Relaxed point defects in HfScN3Li2 (P21/m)

Each is one defect in a periodic cell, named by the atoms that it adds and removes. Nearby atoms may have rearranged, and its site needn't be the most stable one. Unless it was free, the lattice is the bulk crystal's, which may come from another functional.

One N vacancy (Hf16Li32N47Sc16), relaxed in r2SCAN:
111
Lattice="-3.7259 6.449 -8.0174 -3.7259 -6.449 -8.0174 -18.6285 0 -16.0356" pbc="T T T"
Li -23.783 -2.408 -27.432
Li -23.789 0.806 -27.356
N -21.914 -2.42 -26.556
N -21.917 0.806 -26.549
Hf -22.834 -4.019 -25.455
Hf -22.837 -0.807 -25.416
Sc -20.023 0.806 -25.39
Hf -22.837 2.419 -25.416
N -18.128 0.806 -24.068
N -20.996 -4.039 -24.022
N -20.999 -0.805 -24.032
N -20.999 2.417 -24.032
Sc -19.061 -3.956 -22.782
Sc -19.106 -0.793 -22.708
Hf -16.284 0.806 -22.672
Sc -19.106 2.405 -22.708
N -20.05 -2.434 -21.568
N -20.053 0.806 -21.552
N -20.05 4.046 -21.568
N -17.204 -0.804 -21.549
N -17.204 2.417 -21.549
Li -18.131 -5.643 -20.654
Li -18.204 -2.424 -20.692
Li -15.327 -0.806 -20.668
Li -18.199 0.806 -20.679
Li -15.327 2.419 -20.668
Li -18.204 4.036 -20.692
Li -17.203 -4.018 -19.395
Li -20.057 -2.428 -19.415
Li -14.472 -2.425 -19.416
Li -17.188 -0.801 -19.409
Li -20.069 0.806 -19.42
Li -14.48 0.806 -19.416
Li -17.188 2.413 -19.409
Li -17.203 5.631 -19.395
N -15.347 -4.03 -18.522
N -18.188 -2.417 -18.539
N -12.6 -2.422 -18.534
N -15.341 -0.806 -18.526
N -18.19 0.806 -18.538
N -12.596 0.806 -18.546
N -15.341 2.418 -18.526
N -15.347 5.642 -18.522
Hf -13.523 -4.034 -17.407
Sc -16.292 -2.422 -17.39
Hf -19.109 -0.817 -17.437
Hf -13.515 -0.806 -17.425
Sc -16.288 0.806 -17.36
Sc -10.711 0.806 -17.379
Hf -13.515 2.418 -17.425
Sc -16.292 4.034 -17.39
N -14.405 -2.408 -16.051
N -14.405 4.02 -16.051
N -11.689 -4.029 -16.011
N -17.27 -0.798 -16.005
N -11.678 -0.806 -16.017
N -14.406 0.806 -16.047
N -8.793 0.806 -16.043
N -11.678 2.418 -16.017
Sc -15.335 -0.881 -14.764
Hf -7.088 0.806 -14.752
Sc -9.785 -4.032 -14.687
Hf -12.551 -2.429 -14.657
Sc -9.814 -0.817 -14.688
Hf -12.569 0.806 -14.672
Sc -9.814 2.43 -14.688
Hf -12.551 4.041 -14.657
N -10.734 -5.643 -13.544
N -10.739 -2.414 -13.534
N -13.496 -0.805 -13.542
N -7.885 -0.79 -13.544
N -10.748 0.806 -13.544
N -13.496 2.417 -13.542
N -7.885 2.402 -13.544
N -10.739 4.027 -13.534
Li -8.886 -5.643 -12.664
Li -8.878 -2.412 -12.665
Li -11.621 -0.799 -12.653
Li -8.885 0.806 -12.672
Li -11.621 2.411 -12.653
Li -8.878 4.025 -12.665
Li -6.054 -0.84 -12.637
Li -6.054 2.452 -12.637
Li -7.877 -4.027 -11.39
Li -10.746 -2.412 -11.399
Li -7.889 -0.793 -11.375
Li -10.75 0.806 -11.396
Li -7.889 2.405 -11.375
Li -7.877 5.64 -11.39
N -6.026 -4.03 -10.509
N -8.874 -2.414 -10.516
N -6.03 -0.802 -10.505
N -8.881 0.806 -10.517
N -6.03 2.414 -10.505
N -6.026 5.642 -10.509
Sc -6.978 -2.417 -9.355
Hf -9.797 -0.802 -9.39
Sc -6.978 4.029 -9.355
Sc -6.983 0.806 -9.347
N -5.086 -2.418 -8.04
N -7.963 -0.808 -7.993
N -5.084 0.806 -8.032
N -5.086 4.03 -8.04
Hf -3.243 -2.424 -6.651
Sc -6.059 -0.805 -6.67
Hf -3.243 4.037 -6.651
Hf -3.246 0.806 -6.634
N -4.164 -0.81 -5.518
N -4.164 2.423 -5.518
Li -2.292 -0.816 -4.638
Li -2.292 2.428 -4.638
